Relaxed structures from a DFT study of an adlayer of atomic C on Ni(111)

They can include metastable forms and reference structures, such as a clean host or a free molecule. Learned potentials proposed many of the starting structures, and made any amorphous part.

A slab (C8Ni64, net moment 24.6 μB), relaxed in rev-vdW-DF2 with the first 32 atoms held:
72
Lattice="9.8909 0 0 -4.9455 8.5658 0 0 0 20" pbc="T T F"
Ni 0 0 6
Ni 2.473 0 6
Ni 4.946 0 6
Ni 7.418 0 6
Ni -1.236 2.141 6
Ni 1.236 2.141 6
Ni 3.709 2.141 6
Ni 6.182 2.141 6
Ni -2.473 4.283 6
Ni 0 4.283 6
Ni 2.473 4.283 6
Ni 4.946 4.283 6
Ni -3.709 6.424 6
Ni -1.236 6.424 6
Ni 1.236 6.424 6
Ni 3.709 6.424 6
Ni 0 1.428 8.019
Ni 2.473 1.428 8.019
Ni 4.946 1.428 8.019
Ni 7.418 1.428 8.019
Ni -1.236 3.569 8.019
Ni 1.236 3.569 8.019
Ni 3.709 3.569 8.019
Ni 6.182 3.569 8.019
Ni -2.473 5.71 8.019
Ni 0 5.71 8.019
Ni 2.473 5.71 8.019
Ni 4.946 5.71 8.019
Ni -3.709 7.852 8.019
Ni -1.236 7.852 8.019
Ni 1.236 7.852 8.019
Ni 3.709 7.852 8.019
Ni 1.186 0.677 10.014
Ni 2.479 2.881 10.026
Ni 7.413 2.887 9.984
Ni 1.219 4.989 10.042
Ni 6.154 4.992 10.009
Ni 0.006 7.131 9.998
Ni 2.455 7.113 10.04
Ni 4.962 7.117 9.953
Ni 3.736 0.731 10.137
Ni 6.216 0.729 10.091
Ni 8.662 0.668 10.097
Ni -0.069 2.886 10.066
Ni 4.989 2.875 10.145
Ni 3.686 4.992 10.106
Ni -2.458 7.074 10.068
Ni -1.237 5.002 10.571
C 2.293 1.48 11.229
C 3.841 7.595 11.344
C 5.111 1.459 11.405
C -1.161 6.955 11.481
C 0.318 4.051 11.571
Ni 8.448 2.058 12.031
Ni 2.141 4.109 12.123
Ni 6.874 4.178 12.125
Ni 5.419 6.227 12.081
Ni 7.399 0 12.224
Ni 0.9 2.139 12.194
Ni 4.511 4.132 12.176
Ni -2.488 8.421 12.165
Ni 0.364 5.95 12.261
Ni 0.023 8.326 12.302
Ni 3.599 2.025 12.402
Ni 2.947 6.251 12.375
Ni 4.94 8.515 12.549
Ni 6.051 2.059 12.893
Ni -2.137 6.211 12.879
C 1.463 7.233 12.887
C -3.596 7.369 13.14
Ni -0.734 4.015 13.161
C 7.61 3.027 13.268

A slab (C10Ni64, net moment 22.1 μB), relaxed in rev-vdW-DF2 with the first 32 atoms held:
74
Lattice="9.8909 0 0 -4.9455 8.5658 0 0 0 20" pbc="T T F"
Ni 0 0 6
Ni 2.473 0 6
Ni 4.946 0 6
Ni 7.418 0 6
Ni -1.236 2.141 6
Ni 1.236 2.141 6
Ni 3.709 2.141 6
Ni 6.182 2.141 6
Ni -2.473 4.283 6
Ni 0 4.283 6
Ni 2.473 4.283 6
Ni 4.946 4.283 6
Ni -3.709 6.424 6
Ni -1.236 6.424 6
Ni 1.236 6.424 6
Ni 3.709 6.424 6
Ni 0 1.428 8.019
Ni 2.473 1.428 8.019
Ni 4.946 1.428 8.019
Ni 7.418 1.428 8.019
Ni -1.236 3.569 8.019
Ni 1.236 3.569 8.019
Ni 3.709 3.569 8.019
Ni 6.182 3.569 8.019
Ni -2.473 5.71 8.019
Ni 0 5.71 8.019
Ni 2.473 5.71 8.019
Ni 4.946 5.71 8.019
Ni -3.709 7.852 8.019
Ni -1.236 7.852 8.019
Ni 1.236 7.852 8.019
Ni 3.709 7.852 8.019
Ni 1.27 0.651 10.027
Ni 6.16 0.726 9.973
Ni 8.676 0.706 9.959
Ni 0.044 2.807 10.028
Ni 2.56 2.851 10.05
Ni -1.237 5.026 9.964
Ni 6.171 5.045 9.97
Ni 4.997 2.857 10.095
Ni 1.246 4.968 10.089
Ni 3.75 5.011 10.051
Ni -0.051 7.131 10.088
Ni 2.455 7.191 10.066
Ni 7.499 2.881 10.181
Ni 4.94 7.142 10.203
Ni 3.728 0.714 10.39
Ni -2.425 7.106 10.695
C 2.528 5.781 11.211
C 1.286 3.453 11.277
C 5.25 1.428 11.428
C 2.294 0.278 11.549
C -0.923 6.039 11.53
C 4.093 8.289 11.527
Ni 7.304 0.249 12.027
C -1.754 3.117 11.985
Ni 5.038 4.378 11.999
Ni -2.505 4.781 12.038
Ni -0.692 1.639 12.162
Ni 1.644 1.946 12.21
Ni -0.175 4.157 12.188
Ni 0.95 6.352 12.204
Ni 6.466 2.462 12.441
Ni -4.184 8.079 12.445
Ni 4 2.252 12.494
Ni 2.598 4.376 12.462
Ni 5.074 0.036 12.742
Ni 3.368 6.764 12.696
C 1.64 7.69 13.21
C 4.156 5.171 13.301
Ni -1.377 6.54 13.262
Ni 2.828 0.255 13.369
Ni 5.828 5.855 13.657
C -2.983 7.293 13.757

A slab (C10Ni64, net moment 22.8 μB), relaxed in rev-vdW-DF2 with the first 32 atoms held:
74
Lattice="9.8909 0 0 -4.9455 8.5658 0 0 0 20" pbc="T T F"
Ni 0 0 6
Ni 2.473 0 6
Ni 4.946 0 6
Ni 7.418 0 6
Ni -1.236 2.141 6
Ni 1.236 2.141 6
Ni 3.709 2.141 6
Ni 6.182 2.141 6
Ni -2.473 4.283 6
Ni 0 4.283 6
Ni 2.473 4.283 6
Ni 4.946 4.283 6
Ni -3.709 6.424 6
Ni -1.236 6.424 6
Ni 1.236 6.424 6
Ni 3.709 6.424 6
Ni 0 1.428 8.019
Ni 2.473 1.428 8.019
Ni 4.946 1.428 8.019
Ni 7.418 1.428 8.019
Ni -1.236 3.569 8.019
Ni 1.236 3.569 8.019
Ni 3.709 3.569 8.019
Ni 6.182 3.569 8.019
Ni -2.473 5.71 8.019
Ni 0 5.71 8.019
Ni 2.473 5.71 8.019
Ni 4.946 5.71 8.019
Ni -3.709 7.852 8.019
Ni -1.236 7.852 8.019
Ni 1.236 7.852 8.019
Ni 3.709 7.852 8.019
Ni 8.721 0.749 9.933
Ni -0.018 2.862 9.91
Ni -1.245 4.983 9.94
Ni 6.166 0.705 10.022
Ni 5.009 2.853 9.981
Ni 6.23 5.049 10
Ni 2.473 7.187 10.021
Ni 3.78 4.969 10.051
Ni -2.493 7.124 10.056
Ni -0.015 7.138 10.099
Ni 3.709 0.649 10.159
Ni 2.505 2.827 10.238
Ni 4.952 7.188 10.164
Ni 1.211 4.947 10.324
Ni 7.404 2.826 10.352
Ni 1.248 0.707 10.532
C 2.659 5.832 11.22
C 0.984 3.287 11.364
C -0.395 5.732 11.418
C 9.486 0.023 11.486
C 5.997 1.927 11.465
C 2.736 1.312 11.589
Ni 7.685 0.589 12.021
Ni 5.402 4.21 12.022
Ni -2.085 4.756 12.115
Ni -0.507 2.178 12.168
Ni 4.216 2.277 12.193
Ni 6.091 6.445 12.309
Ni 1.228 6.503 12.284
Ni -1.294 7.087 12.309
Ni 5.409 0.259 12.484
Ni 3.636 7.041 12.513
Ni 3.042 4.604 12.553
Ni 0.199 4.367 12.694
Ni 1.84 2.472 12.763
C 4.625 5.497 12.919
Ni 0.67 0.16 12.989
Ni 6.901 2.63 12.985
C -1.377 3.45 13.144
C 1.946 7.954 13.068
C -2.808 7.631 13.24
Ni 3.105 0.552 13.316

A slab (C10Ni64, net moment 23 μB), relaxed in rev-vdW-DF2 with the first 32 atoms held:
74
Lattice="9.8909 0 0 -4.9455 8.5658 0 0 0 20" pbc="T T F"
Ni 0 0 6
Ni 2.473 0 6
Ni 4.946 0 6
Ni 7.418 0 6
Ni -1.236 2.141 6
Ni 1.236 2.141 6
Ni 3.709 2.141 6
Ni 6.182 2.141 6
Ni -2.473 4.283 6
Ni 0 4.283 6
Ni 2.473 4.283 6
Ni 4.946 4.283 6
Ni -3.709 6.424 6
Ni -1.236 6.424 6
Ni 1.236 6.424 6
Ni 3.709 6.424 6
Ni 0 1.428 8.019
Ni 2.473 1.428 8.019
Ni 4.946 1.428 8.019
Ni 7.418 1.428 8.019
Ni -1.236 3.569 8.019
Ni 1.236 3.569 8.019
Ni 3.709 3.569 8.019
Ni 6.182 3.569 8.019
Ni -2.473 5.71 8.019
Ni 0 5.71 8.019
Ni 2.473 5.71 8.019
Ni 4.946 5.71 8.019
Ni -3.709 7.852 8.019
Ni -1.236 7.852 8.019
Ni 1.236 7.852 8.019
Ni 3.709 7.852 8.019
Ni 6.184 4.962 9.942
Ni 3.695 0.729 9.952
Ni 6.174 0.715 9.978
Ni 8.715 0.713 10.043
Ni -0.054 2.85 10.019
Ni 1.231 4.992 10.043
Ni 0.008 7.128 10.005
Ni 2.371 2.819 10.106
Ni -1.279 5.034 10.051
Ni 3.754 4.966 10.056
Ni 4.972 7.097 10.088
Ni 2.512 7.236 10.087
Ni 1.236 0.661 10.248
Ni 4.888 2.837 10.16
Ni 7.406 2.852 10.163
Ni -2.452 7.136 10.472
C 2.542 5.772 11.181
C 2.654 0.276 11.445
C 6.079 3.695 11.366
C 0.995 3.07 11.538
C -0.723 6.147 11.513
C 1.104 8.349 11.569
Ni 3.483 1.867 12.126
Ni -0.185 4.399 12.137
Ni 6.03 5.687 12.107
Ni -0.657 8.118 12.127
Ni 5.939 1.669 12.202
Ni 2.358 4.224 12.187
Ni 1.147 6.537 12.209
Ni 7.73 0.04 12.293
Ni -0.506 1.882 12.262
Ni 3.735 6.255 12.408
Ni 5.231 8.047 12.369
Ni 7.451 3.594 12.635
Ni 4.739 3.861 12.747
C 7.641 1.796 12.83
Ni -1.675 6.12 13.114
C -3.294 6.947 13.192
Ni 2.291 0.077 13.414
C 0.646 0.949 13.369
C 3.231 3.131 13.432
Ni 1.486 2.523 13.469

A slab (C10Ni64, net moment 22.9 μB), relaxed in rev-vdW-DF2 with the first 32 atoms held:
74
Lattice="9.8909 0 0 -4.9455 8.5658 0 0 0 20" pbc="T T F"
Ni 0 0 6
Ni 2.473 0 6
Ni 4.946 0 6
Ni 7.418 0 6
Ni -1.236 2.141 6
Ni 1.236 2.141 6
Ni 3.709 2.141 6
Ni 6.182 2.141 6
Ni -2.473 4.283 6
Ni 0 4.283 6
Ni 2.473 4.283 6
Ni 4.946 4.283 6
Ni -3.709 6.424 6
Ni -1.236 6.424 6
Ni 1.236 6.424 6
Ni 3.709 6.424 6
Ni 0 1.428 8.019
Ni 2.473 1.428 8.019
Ni 4.946 1.428 8.019
Ni 7.418 1.428 8.019
Ni -1.236 3.569 8.019
Ni 1.236 3.569 8.019
Ni 3.709 3.569 8.019
Ni 6.182 3.569 8.019
Ni -2.473 5.71 8.019
Ni 0 5.71 8.019
Ni 2.473 5.71 8.019
Ni 4.946 5.71 8.019
Ni -3.709 7.852 8.019
Ni -1.236 7.852 8.019
Ni 1.236 7.852 8.019
Ni 3.709 7.852 8.019
Ni 6.18 0.693 9.929
Ni 0.012 7.112 9.914
Ni 3.742 0.68 10.05
Ni 8.71 0.736 10.006
Ni 7.394 2.792 10.027
Ni 4.946 2.887 9.965
Ni -1.223 4.983 9.97
Ni 2.453 7.157 10.036
Ni 1.306 0.743 10.064
Ni 2.489 2.873 10.126
Ni 3.708 5.035 10.06
Ni 4.944 7.136 10.138
Ni -2.445 7.084 10.219
Ni 1.192 5.035 10.278
Ni -0.026 2.854 10.434
Ni 6.201 4.921 10.464
C 8.47 1.957 11.416
C 6.055 3.193 11.436
C 2.617 0.837 11.526
C 1.365 3.581 11.465
C 3.183 6.223 11.477
C 6.137 6.491 11.467
Ni 0.332 8.347 11.875
Ni -0.687 6.236 11.989
Ni 4.346 1.976 12.083
Ni 3.284 8.283 12.129
Ni -2.004 3.732 12.183
Ni -3.824 8.249 12.221
Ni 6.806 1.611 12.342
Ni 2.836 4.481 12.315
Ni 1.683 6.564 12.597
Ni 2.067 2.239 12.692
Ni 4.615 6.436 12.715
Ni -0.339 1.619 12.869
Ni 5.279 4.054 12.871
Ni 0.357 4.188 12.911
Ni -1.662 8.38 12.901
Ni -2.841 5.971 13.011
C 1.656 8.39 12.985
C 3.698 3.185 13.245
C -1.255 5.042 13.181
C 4.672 8.378 13.306

A slab (C11Ni64, net moment 22.9 μB), relaxed in rev-vdW-DF2 with the first 32 atoms held:
75
Lattice="9.8909 0 0 -4.9455 8.5658 0 0 0 20" pbc="T T F"
Ni 0 0 6
Ni 2.473 0 6
Ni 4.946 0 6
Ni 7.418 0 6
Ni -1.236 2.141 6
Ni 1.236 2.141 6
Ni 3.709 2.141 6
Ni 6.182 2.141 6
Ni -2.473 4.283 6
Ni 0 4.283 6
Ni 2.473 4.283 6
Ni 4.946 4.283 6
Ni -3.709 6.424 6
Ni -1.236 6.424 6
Ni 1.236 6.424 6
Ni 3.709 6.424 6
Ni 0 1.428 8.019
Ni 2.473 1.428 8.019
Ni 4.946 1.428 8.019
Ni 7.418 1.428 8.019
Ni -1.236 3.569 8.019
Ni 1.236 3.569 8.019
Ni 3.709 3.569 8.019
Ni 6.182 3.569 8.019
Ni -2.473 5.71 8.019
Ni 0 5.71 8.019
Ni 2.473 5.71 8.019
Ni 4.946 5.71 8.019
Ni -3.709 7.852 8.019
Ni -1.236 7.852 8.019
Ni 1.236 7.852 8.019
Ni 3.709 7.852 8.019
Ni 6.188 0.679 9.917
Ni 7.425 2.805 9.949
Ni -0.016 7.102 9.924
Ni 3.731 0.672 10.022
Ni 8.71 0.705 9.966
Ni -1.218 4.996 9.959
Ni 2.444 7.156 10.039
Ni 4.973 7.175 10.03
Ni 1.298 0.741 10.133
Ni 2.436 2.885 10.117
Ni 4.913 2.857 10.06
Ni 3.697 5.035 10.132
Ni 6.21 5.034 10.229
Ni 1.19 5.052 10.475
Ni -0.098 2.793 10.554
Ni -2.405 7.176 10.571
C 6.219 3.471 11.254
C 8.284 1.782 11.436
C 2.671 5.997 11.448
C 1.304 3.465 11.484
C 5.937 6.457 11.453
C 2.59 0.471 11.566
Ni 0.458 8.304 11.893
Ni 2.893 8.445 12.047
Ni 4.062 1.681 12.127
Ni 6.461 1.823 12.094
Ni -1.96 3.657 12.139
Ni -0.62 6.021 12.105
Ni 2.638 4.352 12.446
Ni 4.256 6.431 12.438
Ni -3.941 8.138 12.383
Ni 5.056 4.01 12.553
Ni 1.869 2.08 12.845
Ni -2.971 5.782 12.911
Ni 1.651 6.49 12.999
Ni -0.59 1.466 13.067
Ni -1.627 8.06 13.083
C 4.279 8.169 13.139
C 3.638 3.031 13.173
Ni 0.243 3.945 13.157
C -1.399 4.894 13.303
C 0.032 7.305 13.28
C 0.539 2.435 14.036

A slab (C11Ni64, net moment 22.7 μB), relaxed in rev-vdW-DF2 with the first 32 atoms held:
75
Lattice="9.8909 0 0 -4.9455 8.5658 0 0 0 20" pbc="T T F"
Ni 0 0 6
Ni 2.473 0 6
Ni 4.946 0 6
Ni 7.418 0 6
Ni -1.236 2.141 6
Ni 1.236 2.141 6
Ni 3.709 2.141 6
Ni 6.182 2.141 6
Ni -2.473 4.283 6
Ni 0 4.283 6
Ni 2.473 4.283 6
Ni 4.946 4.283 6
Ni -3.709 6.424 6
Ni -1.236 6.424 6
Ni 1.236 6.424 6
Ni 3.709 6.424 6
Ni 0 1.428 8.019
Ni 2.473 1.428 8.019
Ni 4.946 1.428 8.019
Ni 7.418 1.428 8.019
Ni -1.236 3.569 8.019
Ni 1.236 3.569 8.019
Ni 3.709 3.569 8.019
Ni 6.182 3.569 8.019
Ni -2.473 5.71 8.019
Ni 0 5.71 8.019
Ni 2.473 5.71 8.019
Ni 4.946 5.71 8.019
Ni -3.709 7.852 8.019
Ni -1.236 7.852 8.019
Ni 1.236 7.852 8.019
Ni 3.709 7.852 8.019
Ni -1.255 4.948 9.939
Ni 6.142 0.659 10.001
Ni 1.299 0.775 9.992
Ni 8.742 0.754 9.989
Ni 4.967 2.902 9.969
Ni 3.733 5.025 10.02
Ni 0.012 7.121 9.956
Ni 2.481 7.17 9.973
Ni 3.721 0.669 10.09
Ni 7.404 2.774 10.066
Ni -2.444 7.082 10.148
Ni 1.192 5.03 10.16
Ni 4.95 7.154 10.151
Ni 2.481 2.858 10.281
Ni 6.229 4.947 10.647
Ni -0.015 2.896 10.7
C 3.383 6.309 11.379
C 2.524 1.058 11.489
C 8.48 1.857 11.461
C 6.046 3.181 11.471
C 1.382 3.841 11.546
C -3.662 6.664 11.503
Ni -0.549 5.927 11.977
Ni 4.305 2.039 12.074
Ni 3.43 8.245 12.107
Ni 0.072 8.303 12.109
Ni -3.889 8.419 12.146
Ni -2.006 3.714 12.235
Ni 6.788 1.537 12.299
Ni 2.983 4.524 12.301
Ni 1.727 6.552 12.28
Ni 4.786 6.266 12.574
C 1.749 8.307 12.759
Ni 2.031 2.421 12.853
Ni 5.408 3.977 13.026
C -1.235 7.306 12.963
Ni -0.546 1.62 13.121
Ni -2.673 6.11 13.086
Ni 0.323 4.037 13.216
Ni 3.026 0.307 13.305
C 3.775 3.235 13.322
C -1.291 4.905 13.374
C 0.671 2.467 14.036

A slab (C11Ni64, net moment 22.8 μB), relaxed in rev-vdW-DF2 with the first 32 atoms held:
75
Lattice="9.8909 0 0 -4.9455 8.5658 0 0 0 20" pbc="T T F"
Ni 0 0 6
Ni 2.473 0 6
Ni 4.946 0 6
Ni 7.418 0 6
Ni -1.236 2.141 6
Ni 1.236 2.141 6
Ni 3.709 2.141 6
Ni 6.182 2.141 6
Ni -2.473 4.283 6
Ni 0 4.283 6
Ni 2.473 4.283 6
Ni 4.946 4.283 6
Ni -3.709 6.424 6
Ni -1.236 6.424 6
Ni 1.236 6.424 6
Ni 3.709 6.424 6
Ni 0 1.428 8.019
Ni 2.473 1.428 8.019
Ni 4.946 1.428 8.019
Ni 7.418 1.428 8.019
Ni -1.236 3.569 8.019
Ni 1.236 3.569 8.019
Ni 3.709 3.569 8.019
Ni 6.182 3.569 8.019
Ni -2.473 5.71 8.019
Ni 0 5.71 8.019
Ni 2.473 5.71 8.019
Ni 4.946 5.71 8.019
Ni -3.709 7.852 8.019
Ni -1.236 7.852 8.019
Ni 1.236 7.852 8.019
Ni 3.709 7.852 8.019
Ni -1.256 4.949 9.945
Ni 6.142 0.657 9.995
Ni 1.303 0.773 9.993
Ni 8.744 0.757 9.984
Ni 4.967 2.909 9.968
Ni 3.734 5.028 10.015
Ni 0.008 7.112 9.96
Ni 2.477 7.168 9.974
Ni 3.726 0.672 10.089
Ni 7.403 2.775 10.063
Ni -2.445 7.087 10.143
Ni 1.194 5.023 10.167
Ni 4.949 7.159 10.155
Ni 2.476 2.86 10.291
Ni -0.022 2.889 10.717
Ni 6.231 4.964 10.667
C 3.39 6.314 11.377
C 2.53 1.065 11.484
C 8.48 1.832 11.474
C 6.046 3.193 11.465
C -3.662 6.71 11.513
C 1.369 3.849 11.575
Ni -0.508 5.884 12.002
Ni 4.318 2.042 12.076
Ni 0.077 8.293 12.096
Ni 3.421 8.257 12.098
Ni -2.014 3.706 12.229
Ni -3.93 8.47 12.166
Ni 6.767 1.536 12.288
Ni 2.993 4.528 12.293
Ni 1.743 6.555 12.295
Ni 4.789 6.291 12.578
Ni 2.063 2.416 12.843
C 1.744 8.311 12.768
C -1.22 7.286 12.935
Ni 5.418 3.996 13.023
Ni -2.659 6.101 13.066
Ni -0.693 1.627 13.207
Ni 0.297 3.951 13.236
Ni 3.02 0.279 13.281
C 3.795 3.249 13.317
C -1.291 4.874 13.384
C 0.685 2.332 13.99

A slab (C11Ni64, net moment 22.5 μB), relaxed in rev-vdW-DF2 with the first 32 atoms held:
75
Lattice="9.8909 0 0 -4.9455 8.5658 0 0 0 20" pbc="T T F"
Ni 0 0 6
Ni 2.473 0 6
Ni 4.946 0 6
Ni 7.418 0 6
Ni -1.236 2.141 6
Ni 1.236 2.141 6
Ni 3.709 2.141 6
Ni 6.182 2.141 6
Ni -2.473 4.283 6
Ni 0 4.283 6
Ni 2.473 4.283 6
Ni 4.946 4.283 6
Ni -3.709 6.424 6
Ni -1.236 6.424 6
Ni 1.236 6.424 6
Ni 3.709 6.424 6
Ni 0 1.428 8.019
Ni 2.473 1.428 8.019
Ni 4.946 1.428 8.019
Ni 7.418 1.428 8.019
Ni -1.236 3.569 8.019
Ni 1.236 3.569 8.019
Ni 3.709 3.569 8.019
Ni 6.182 3.569 8.019
Ni -2.473 5.71 8.019
Ni 0 5.71 8.019
Ni 2.473 5.71 8.019
Ni 4.946 5.71 8.019
Ni -3.709 7.852 8.019
Ni -1.236 7.852 8.019
Ni 1.236 7.852 8.019
Ni 3.709 7.852 8.019
Ni 6.176 0.695 9.936
Ni 0.008 7.117 9.916
Ni 1.294 0.749 10.033
Ni 3.736 0.677 10.038
Ni 8.722 0.755 9.986
Ni 4.962 2.891 9.986
Ni -1.226 4.965 9.966
Ni 3.705 5.024 10.04
Ni 2.452 7.168 10.011
Ni 7.416 2.794 10.061
Ni 2.486 2.837 10.243
Ni 1.18 5.03 10.219
Ni -2.445 7.091 10.203
Ni 4.921 7.137 10.154
Ni 6.203 4.953 10.493
Ni -0.032 2.841 10.682
C 6.093 3.253 11.431
C 3.247 6.26 11.423
C 2.561 0.999 11.478
C 8.43 1.856 11.485
C 1.394 3.719 11.486
C -3.742 6.57 11.464
Ni 0.242 8.359 11.879
Ni -0.691 6.191 11.975
Ni 4.24 2.011 12.087
Ni 3.277 8.348 12.118
Ni -1.994 3.727 12.248
Ni -3.946 8.348 12.194
Ni 6.723 1.623 12.336
Ni 2.893 4.516 12.312
Ni 1.677 6.583 12.457
Ni 4.607 6.463 12.742
Ni -1.78 8.43 12.815
Ni 2.021 2.341 12.928
Ni 5.317 4.052 12.9
C 1.608 8.379 12.927
Ni -2.866 6.01 13.004
Ni 0.331 4.147 13.076
Ni -0.469 1.6 13.163
C -1.291 5.096 13.23
C 3.74 3.236 13.302
C 4.607 8.279 13.383
C 0.625 2.679 14.051

A slab (C12Ni64, net moment 22 μB), relaxed in rev-vdW-DF2 with the first 32 atoms held:
76
Lattice="9.8909 0 0 -4.9455 8.5658 0 0 0 20" pbc="T T F"
Ni 0 0 6
Ni 2.473 0 6
Ni 4.946 0 6
Ni 7.418 0 6
Ni -1.236 2.141 6
Ni 1.236 2.141 6
Ni 3.709 2.141 6
Ni 6.182 2.141 6
Ni -2.473 4.283 6
Ni 0 4.283 6
Ni 2.473 4.283 6
Ni 4.946 4.283 6
Ni -3.709 6.424 6
Ni -1.236 6.424 6
Ni 1.236 6.424 6
Ni 3.709 6.424 6
Ni 0 1.428 8.019
Ni 2.473 1.428 8.019
Ni 4.946 1.428 8.019
Ni 7.418 1.428 8.019
Ni -1.236 3.569 8.019
Ni 1.236 3.569 8.019
Ni 3.709 3.569 8.019
Ni 6.182 3.569 8.019
Ni -2.473 5.71 8.019
Ni 0 5.71 8.019
Ni 2.473 5.71 8.019
Ni 4.946 5.71 8.019
Ni -3.709 7.852 8.019
Ni -1.236 7.852 8.019
Ni 1.236 7.852 8.019
Ni 3.709 7.852 8.019
Ni -1.267 4.911 9.876
Ni 3.705 0.692 9.969
Ni 6.13 0.652 10.018
Ni 5.004 2.945 9.955
Ni 0.038 7.113 10.024
Ni 2.521 7.152 10.019
Ni 1.24 0.747 10.066
Ni 8.717 0.758 10.053
Ni 7.414 2.806 10.098
Ni 1.169 4.961 10.053
Ni 3.741 5.04 10.088
Ni -2.381 7.081 10.151
Ni 5.023 7.131 10.193
Ni 2.465 2.908 10.268
Ni -0.03 2.909 10.847
Ni 6.258 4.956 10.792
C 2.55 1.258 11.277
C 8.387 1.883 11.511
C 6.029 3.181 11.528
C 3.36 6.208 11.53
C -3.521 6.675 11.513
C 1.393 3.98 11.609
C 1.288 8.178 11.59
Ni -0.756 5.757 11.889
Ni 4.242 2.07 11.962
Ni 1.5 6.373 12.071
Ni 6.638 1.449 12.22
Ni 3.224 8.09 12.196
Ni -0.546 8.187 12.179
Ni -2.067 3.627 12.397
Ni -3.261 8.436 12.434
Ni 3.015 4.497 12.477
Ni 4.889 6.456 12.652
Ni 1.95 2.383 12.821
Ni -0.438 1.459 13.054
Ni 5.339 3.923 13.087
C 4.787 8.234 13.137
Ni 0.295 4.057 13.251
Ni -2.572 6.289 13.27
C -1.309 4.966 13.412
C 3.748 3.01 13.472
C -1.769 7.948 13.582
Ni 3.654 1.094 14.028
C 0.607 2.506 14.058

A slab (Ni64, net moment 39.7 μB), relaxed in rev-vdW-DF2 with the first 32 atoms held:
64
Lattice="9.8909 0 0 -4.9455 8.5658 0 0 0 20" pbc="T T F"
Ni 0 0 6
Ni 2.473 0 6
Ni 4.946 0 6
Ni 7.418 0 6
Ni -1.236 2.141 6
Ni 1.236 2.141 6
Ni 3.709 2.141 6
Ni 6.182 2.141 6
Ni -2.473 4.283 6
Ni 0 4.283 6
Ni 2.473 4.283 6
Ni 4.946 4.283 6
Ni -3.709 6.424 6
Ni -1.236 6.424 6
Ni 1.236 6.424 6
Ni 3.709 6.424 6
Ni 0 1.428 8.019
Ni 2.473 1.428 8.019
Ni 4.946 1.428 8.019
Ni 7.418 1.428 8.019
Ni -1.236 3.569 8.019
Ni 1.236 3.569 8.019
Ni 3.709 3.569 8.019
Ni 6.182 3.569 8.019
Ni -2.473 5.71 8.019
Ni 0 5.71 8.019
Ni 2.473 5.71 8.019
Ni 4.946 5.71 8.019
Ni -3.709 7.852 8.019
Ni -1.236 7.852 8.019
Ni 1.236 7.852 8.019
Ni 3.709 7.852 8.019
Ni 1.24 0.712 10.033
Ni 3.712 0.712 10.033
Ni 6.185 0.712 10.033
Ni 8.658 0.712 10.033
Ni 0.003 2.853 10.033
Ni 2.476 2.853 10.033
Ni 4.949 2.853 10.033
Ni 7.421 2.853 10.033
Ni -1.233 4.995 10.033
Ni 1.24 4.995 10.033
Ni 3.712 4.995 10.033
Ni 6.185 4.995 10.033
Ni -2.47 7.136 10.033
Ni 0.003 7.136 10.033
Ni 2.476 7.136 10.033
Ni 4.949 7.136 10.033
Ni -1.234 2.14 12.03
Ni 1.239 2.14 12.03
Ni 3.712 2.14 12.03
Ni 6.184 2.14 12.03
Ni -2.47 4.281 12.03
Ni 0.002 4.281 12.03
Ni 2.475 4.281 12.03
Ni 4.948 4.282 12.03
Ni -3.707 6.423 12.03
Ni -1.234 6.423 12.03
Ni 1.239 6.423 12.03
Ni 3.712 6.423 12.03
Ni -4.943 8.564 12.03
Ni -2.47 8.564 12.03
Ni 0.003 8.564 12.03
Ni 2.475 8.564 12.03
